Relaxed surfaces of Ti19N20 (P4/mmm)

Miller indices refer to the conventional cell with roughly a = 4.2 Å, c = 43.6 Å. A slab's termination, or an adsorbate's site, needn't be the most stable one. Unless it was free, the lattice is the bulk crystal's, which may come from another functional.

A (001) slab (40 N and 38 Ti atoms), relaxed in r2SCAN with the first 64 atoms held:
78
Lattice="4.2208 0 0 0 4.2208 0 0 0 56.0996" pbc="T T F"
N 0 0 12.716
Ti 2.11 0 12.712
Ti 0 2.11 12.712
N 2.11 2.11 12.696
N 2.11 0 14.838
N 0 2.11 14.838
Ti 2.11 2.11 14.803
Ti 0 0 14.852
N 0 0 16.946
N 2.11 2.11 16.94
Ti 2.11 0 16.961
Ti 0 2.11 16.961
Ti 0 0 19.044
N 2.11 0 19.074
N 0 2.11 19.074
Ti 2.11 2.11 19.077
N 0 0 21.185
Ti 2.11 0 21.185
Ti 0 2.11 21.185
N 2.11 2.11 21.19
Ti 0 0 23.319
N 2.11 0 23.302
N 0 2.11 23.302
Ti 2.11 2.11 23.302
N 0 0 25.429
Ti 2.11 0 25.42
Ti 0 2.11 25.42
N 2.11 2.11 25.424
Ti 0 0 27.542
N 2.11 0 27.54
N 0 2.11 27.54
Ti 2.11 2.11 27.546
N 0 0 29.66
Ti 2.11 0 29.66
Ti 0 2.11 29.66
N 2.11 2.11 29.66
Ti 0 0 31.778
N 2.11 0 31.78
N 0 2.11 31.78
Ti 2.11 2.11 31.774
N 0 0 33.891
Ti 2.11 0 33.9
Ti 0 2.11 33.9
N 2.11 2.11 33.896
Ti 0 0 36
N 2.11 0 36.018
N 0 2.11 36.018
Ti 2.11 2.11 36.018
N 0 0 38.135
Ti 2.11 0 38.135
Ti 0 2.11 38.135
N 2.11 2.11 38.129
N 2.11 0 40.246
N 0 2.11 40.246
Ti 2.11 2.11 40.243
Ti 0 0 40.276
N 0 0 42.374
Ti 2.11 0 42.359
Ti 0 2.11 42.359
N 2.11 2.11 42.379
Ti 0 0 44.468
N 2.11 0 44.482
N 0 2.11 44.482
Ti 2.11 2.11 44.517
N 0 0 7.306
N 0 0 8.41
Ti 0 0 10.634
N 2.11 0 10.573
N 0 2.11 10.573
Ti 2.11 2.11 10.72
N 0 0 46.61
Ti 2.11 0 46.588
Ti 0 2.11 46.588
N 2.11 2.11 46.617
Ti 0 0 48.603
Ti 2.11 2.11 48.601
N 2.11 0 48.771
N 0 2.11 48.771

A (101) slab (120 N and 114 Ti atoms), relaxed in r2SCAN with the first 106 atoms held:
234
Lattice="4.2208 0 0 0 43.6919 0 0 0 28.8889" pbc="T T F"
Ti 0 3.608 11.704
N 2.11 3.604 11.704
N 0 26.012 11.758
Ti 2.11 26.008 11.758
N 0 5.716 11.909
Ti 2.11 5.717 11.909
Ti 0 28.137 11.965
N 2.11 28.124 11.963
Ti 0 7.823 12.113
N 2.11 7.818 12.113
N 0 30.222 12.167
Ti 2.11 30.237 12.168
N 0 9.925 12.317
Ti 2.11 9.922 12.317
Ti 0 32.311 12.37
N 2.11 32.34 12.373
Ti 0 12.028 12.521
N 2.11 12.048 12.523
N 0 34.441 12.576
Ti 2.11 34.442 12.577
N 0 14.141 12.727
Ti 2.11 14.176 12.73
N 2.11 36.549 12.781
Ti 0 36.566 12.783
Ti 0 16.257 12.932
N 2.11 16.273 12.933
N 0 38.665 12.986
Ti 2.11 38.657 12.986
Ti 2.11 18.241 13.124
N 0 18.368 13.137
Ti 0 40.769 13.191
N 2.11 40.767 13.19
N 0 42.876 13.395
Ti 2.11 42.876 13.395
Ti 0 1.292 13.6
N 2.11 1.294 13.6
N 0 23.693 13.654
Ti 2.11 23.82 13.666
N 0 3.396 13.804
Ti 2.11 3.404 13.805
Ti 0 25.804 13.858
N 2.11 25.788 13.857
Ti 0 5.495 14.008
N 2.11 5.512 14.009
N 0 27.92 14.064
Ti 2.11 27.885 14.06
N 0 7.62 14.214
Ti 2.11 7.619 14.214
Ti 0 30.033 14.269
N 2.11 30.013 14.267
N 2.11 9.721 14.418
Ti 0 9.75 14.421
N 0 32.136 14.473
Ti 2.11 32.139 14.473
N 0 11.839 14.623
Ti 2.11 11.824 14.622
Ti 0 34.238 14.677
N 2.11 34.243 14.678
Ti 0 13.923 14.826
N 2.11 13.937 14.827
N 0 36.345 14.882
Ti 2.11 36.344 14.882
N 0 16.049 15.032
Ti 2.11 16.053 15.032
Ti 0 38.453 15.086
N 2.11 38.457 15.087
Ti 0 18.185 15.239
N 2.11 18.164 15.237
N 0 40.563 15.291
Ti 2.11 40.569 15.291
N 0 20.263 15.441
Ti 0 42.673 15.496
N 2.11 42.673 15.496
N 0 21.39 15.55
N 0 1.09 15.7
Ti 2.11 1.085 15.7
Ti 0 23.468 15.752
N 2.11 23.489 15.754
Ti 0 3.2 15.905
N 2.11 3.196 15.905
N 0 25.604 15.959
Ti 2.11 25.6 15.959
N 0 5.308 16.11
Ti 2.11 5.309 16.11
Ti 0 27.73 16.166
N 2.11 27.716 16.164
Ti 0 7.416 16.314
N 2.11 7.411 16.314
N 0 29.814 16.368
Ti 2.11 29.829 16.369
N 0 9.517 16.518
Ti 2.11 9.514 16.518
Ti 0 31.903 16.571
N 2.11 31.932 16.574
Ti 0 11.62 16.722
N 2.11 11.641 16.724
N 0 34.033 16.777
Ti 2.11 34.034 16.778
N 0 13.733 16.928
Ti 2.11 13.768 16.931
N 2.11 36.141 16.982
Ti 0 36.158 16.984
Ti 0 15.85 17.133
N 2.11 15.866 17.135
Ti 2.11 38.249 17.187
N 0 38.257 17.187
N 2.11 24.454 7.403
Ti 0 24.571 7.549
N 0 26.516 7.53
Ti 2.11 26.523 7.703
N 2.11 28.621 7.71
Ti 0 28.588 7.894
N 0 30.689 7.92
Ti 2.11 30.664 8.089
N 2.11 32.784 8.116
Ti 0 32.768 8.292
N 0 34.884 8.326
Ti 2.11 34.866 8.497
N 2.11 36.981 8.529
Ti 0 36.967 8.7
N 0 39.085 8.729
Ti 2.11 39.067 8.903
N 2.11 41.19 8.936
Ti 0 41.168 9.107
N 0 43.293 9.142
N 2.11 1.706 9.344
Ti 2.11 43.278 9.311
N 0 24.116 9.432
Ti 0 1.695 9.515
N 0 3.814 9.542
Ti 2.11 24.266 9.494
Ti 2.11 3.795 9.722
Ti 0 26.263 9.721
N 2.11 26.254 9.679
N 2.11 5.921 9.751
Ti 0 5.897 9.924
Ti 2.11 28.334 9.901
N 0 28.378 9.86
N 0 8.025 9.954
Ti 2.11 8.012 10.128
N 2.11 30.45 10.055
Ti 0 30.485 10.1
N 2.11 10.132 10.157
Ti 0 10.123 10.336
N 0 32.569 10.264
Ti 2.11 32.559 10.298
N 0 12.239 10.364
Ti 2.11 12.221 10.541
Ti 0 34.65 10.504
N 2.11 34.669 10.465
N 2.11 14.32 10.558
Ti 0 14.308 10.739
N 0 36.762 10.668
Ti 2.11 36.773 10.709
N 0 16.441 10.781
Ti 2.11 16.425 10.936
Ti 0 38.867 10.908
N 2.11 38.876 10.873
N 2.11 18.448 11.082
N 0 20.607 11.142
N 0 40.979 11.077
Ti 2.11 40.973 11.111
Ti 0 18.463 11.181
N 0 21.736 11.276
Ti 0 43.083 11.318
N 2.11 43.083 11.282
N 0 1.501 11.486
Ti 2.11 1.492 11.519
Ti 0 23.843 11.537
N 2.11 23.887 11.569
Ti 2.11 17.834 17.334
N 0 17.972 17.336
Ti 0 40.36 17.372
N 2.11 40.358 17.405
N 0 42.464 17.609
Ti 2.11 42.466 17.576
Ti 2.11 23.546 17.721
Ti 0 0.881 17.779
N 2.11 0.878 17.814
N 0 23.419 17.858
Ti 0 25.474 17.935
N 0 2.978 18.018
Ti 2.11 2.992 17.98
N 2.11 25.449 18.122
Ti 2.11 27.536 18.148
Ti 0 5.078 18.179
N 2.11 5.095 18.223
N 0 27.548 18.336
N 0 7.193 18.428
Ti 2.11 7.202 18.391
Ti 0 29.636 18.356
N 2.11 29.628 18.522
Ti 0 9.32 18.596
N 2.11 9.28 18.627
Ti 2.11 31.76 18.559
N 0 31.728 18.736
N 0 11.399 18.83
Ti 2.11 11.365 18.784
Ti 0 33.852 18.759
N 2.11 33.834 18.939
Ti 0 13.48 18.991
N 2.11 13.481 19.031
Ti 2.11 35.947 18.966
N 0 35.939 19.142
N 0 15.58 19.215
Ti 2.11 15.609 19.192
Ti 0 38.061 19.171
N 2.11 38.044 19.345
Ti 0 17.682 19.398
N 2.11 17.736 19.444
Ti 2.11 40.173 19.378
N 0 40.148 19.548
Ti 0 42.271 19.58
Ti 2.11 0.682 19.784
N 0 19.846 19.801
N 2.11 42.257 19.752
N 0 0.669 19.955
Ti 0 2.792 19.989
N 0 20.909 20.108
N 2.11 2.769 20.159
Ti 2.11 4.895 20.191
N 0 4.873 20.363
Ti 0 6.985 20.393
N 2.11 6.972 20.568
Ti 2.11 9.079 20.599
N 0 9.067 20.774
Ti 0 11.19 20.802
N 2.11 11.164 20.968
Ti 2.11 13.271 20.995
N 0 13.236 21.177
Ti 0 15.338 21.177
Ti 2.11 17.274 21.344
N 2.11 15.33 21.359
N 0 17.373 21.514

A (101) slab (120 N and 114 Ti atoms), relaxed in r2SCAN with the first 84 atoms held:
234
Lattice="4.2208 0 0 0 43.6919 0 0 0 27.0986" pbc="T T F"
N 0 43.284 11.346
Ti 2.11 43.284 11.346
Ti 0 1.7 11.551
N 2.11 1.702 11.551
N 0 24.101 11.605
Ti 2.11 24.228 11.617
N 0 3.804 11.755
Ti 2.11 3.812 11.756
Ti 0 26.211 11.81
N 2.11 26.195 11.808
Ti 0 5.903 11.959
N 2.11 5.92 11.961
N 0 28.328 12.015
Ti 2.11 28.293 12.012
N 0 8.028 12.165
Ti 2.11 8.027 12.165
Ti 0 30.441 12.22
N 2.11 30.42 12.218
N 2.11 10.129 12.369
Ti 0 10.158 12.372
N 0 32.544 12.424
Ti 2.11 32.547 12.425
N 0 12.247 12.575
Ti 2.11 12.232 12.573
Ti 0 34.645 12.628
N 2.11 34.65 12.629
Ti 0 14.331 12.777
N 2.11 14.345 12.778
N 0 36.752 12.833
Ti 2.11 36.752 12.833
N 0 16.457 12.983
Ti 2.11 16.461 12.984
Ti 0 38.861 13.037
N 2.11 38.864 13.038
Ti 0 18.593 13.191
N 2.11 18.572 13.189
N 0 40.971 13.242
Ti 2.11 40.976 13.243
N 0 20.671 13.392
Ti 0 43.08 13.447
N 2.11 43.08 13.447
N 0 21.798 13.502
N 0 1.498 13.652
Ti 2.11 1.492 13.651
Ti 0 23.876 13.703
N 2.11 23.897 13.705
Ti 0 3.608 13.857
N 2.11 3.604 13.856
N 0 26.012 13.911
Ti 2.11 26.008 13.91
N 0 5.716 14.061
Ti 2.11 5.717 14.061
Ti 0 28.137 14.117
N 2.11 28.124 14.116
Ti 0 7.823 14.266
N 2.11 7.818 14.265
N 0 30.222 14.319
Ti 2.11 30.237 14.321
N 0 9.925 14.47
Ti 2.11 9.922 14.469
Ti 0 32.311 14.522
N 2.11 32.34 14.525
Ti 0 12.028 14.674
N 2.11 12.048 14.676
N 0 34.441 14.729
Ti 2.11 34.442 14.729
N 0 14.141 14.879
Ti 2.11 14.176 14.882
N 2.11 36.549 14.933
Ti 0 36.566 14.935
Ti 0 16.257 15.084
N 2.11 16.273 15.086
N 0 38.665 15.139
Ti 2.11 38.657 15.138
Ti 2.11 18.241 15.277
N 0 18.368 15.289
Ti 0 40.769 15.343
N 2.11 40.767 15.343
N 0 42.876 15.548
Ti 2.11 42.876 15.548
Ti 0 1.292 15.752
N 2.11 1.294 15.752
N 0 23.693 15.806
Ti 2.11 23.82 15.818
N 2.11 2.312 7.3
Ti 0 2.418 7.445
N 0 24.662 7.436
N 0 4.333 7.516
Ti 2.11 24.752 7.603
N 2.11 26.696 7.591
Ti 2.11 4.328 7.713
N 2.11 6.417 7.722
Ti 0 26.681 7.779
N 0 28.795 7.772
Ti 0 6.375 7.902
N 0 8.48 7.923
Ti 2.11 28.754 7.949
N 2.11 30.874 7.975
Ti 2.11 8.459 8.088
N 2.11 10.565 8.115
Ti 0 30.853 8.138
N 0 32.971 8.167
Ti 0 10.567 8.292
N 0 12.665 8.317
Ti 2.11 32.971 8.342
N 2.11 35.069 8.369
Ti 2.11 12.646 8.494
N 2.11 14.74 8.52
Ti 0 35.051 8.547
N 0 37.168 8.58
Ti 0 14.717 8.694
Ti 2.11 37.135 8.75
N 0 16.851 8.758
N 2.11 39.254 8.785
Ti 2.11 16.838 8.909
Ti 0 39.246 8.956
N 0 41.34 8.985
N 2.11 18.849 9.064
N 0 21.008 9.11
Ti 0 18.883 9.16
N 0 22.141 9.245
Ti 2.11 41.34 9.165
N 2.11 43.421 9.192
Ti 2.11 1.753 9.321
N 0 1.88 9.372
Ti 0 43.377 9.364
Ti 0 24.218 9.531
N 2.11 24.308 9.502
Ti 0 4.028 9.693
N 2.11 4.029 9.656
N 0 26.442 9.729
Ti 2.11 26.439 9.752
N 0 6.153 9.866
Ti 2.11 6.171 9.903
N 2.11 28.559 9.915
Ti 0 28.588 9.953
Ti 0 8.267 10.102
N 2.11 8.256 10.062
N 0 30.657 10.115
Ti 2.11 30.672 10.152
Ti 2.11 10.338 10.294
N 0 10.352 10.264
Ti 0 32.726 10.343
N 2.11 32.766 10.315
Ti 0 12.425 10.493
N 2.11 12.46 10.463
N 0 34.852 10.515
Ti 2.11 34.851 10.55
N 0 14.536 10.664
Ti 2.11 14.573 10.709
N 2.11 36.954 10.721
Ti 0 36.963 10.76
Ti 0 16.639 10.92
N 2.11 16.658 10.894
N 0 39.065 10.927
Ti 2.11 39.053 10.958
Ti 2.11 18.637 11.124
N 0 18.794 11.103
N 2.11 41.164 11.137
Ti 0 41.162 11.177
Ti 2.11 3.422 15.919
N 0 3.405 15.96
Ti 0 25.839 15.981
N 2.11 25.807 16.008
Ti 0 5.505 16.138
N 2.11 5.52 16.171
N 0 27.936 16.23
Ti 2.11 27.903 16.189
Ti 2.11 7.624 16.346
N 0 7.619 16.379
Ti 0 30.039 16.398
N 2.11 30.017 16.432
Ti 0 9.744 16.551
N 2.11 9.707 16.579
N 0 32.127 16.634
Ti 2.11 32.138 16.602
Ti 2.11 11.799 16.74
N 0 11.814 16.778
Ti 0 34.229 16.802
N 2.11 34.223 16.836
Ti 0 13.883 16.941
N 2.11 13.911 16.979
N 0 36.315 17.038
Ti 2.11 36.317 17.002
Ti 2.11 16.032 17.145
N 0 16.029 17.164
Ti 0 38.403 17.196
N 2.11 38.429 17.234
N 2.11 18.166 17.391
Ti 0 18.257 17.362
N 0 40.546 17.442
Ti 2.11 40.553 17.402
Ti 2.11 1.192 17.735
N 0 20.337 17.652
N 2.11 42.695 17.726
N 0 21.469 17.795
Ti 0 23.598 17.756
Ti 0 42.819 17.777
N 0 1.156 17.904
Ti 0 3.236 17.934
N 2.11 23.626 17.852
Ti 2.11 25.646 17.996
N 2.11 3.231 18.11
Ti 2.11 5.334 18.142
N 0 25.63 18.148
Ti 0 27.758 18.203
N 0 5.319 18.314
Ti 0 7.426 18.347
N 2.11 27.743 18.38
Ti 2.11 29.841 18.403
N 2.11 7.403 18.522
Ti 2.11 9.507 18.552
N 0 29.817 18.575
Ti 0 31.921 18.604
N 0 9.5 18.729
Ti 0 11.616 18.756
N 2.11 31.914 18.784
Ti 2.11 34.01 18.807
N 2.11 11.6 18.919
Ti 2.11 13.717 18.945
N 0 34.009 18.981
Ti 0 36.123 19.012
N 0 13.678 19.12
Ti 0 15.792 19.115
N 2.11 36.09 19.177
Ti 2.11 38.198 19.196
N 2.11 15.774 19.306
Ti 2.11 17.719 19.289
N 0 38.159 19.382
Ti 0 40.245 19.386
N 0 17.81 19.455
N 2.11 40.247 19.58
Ti 2.11 42.161 19.655
N 0 42.262 19.8
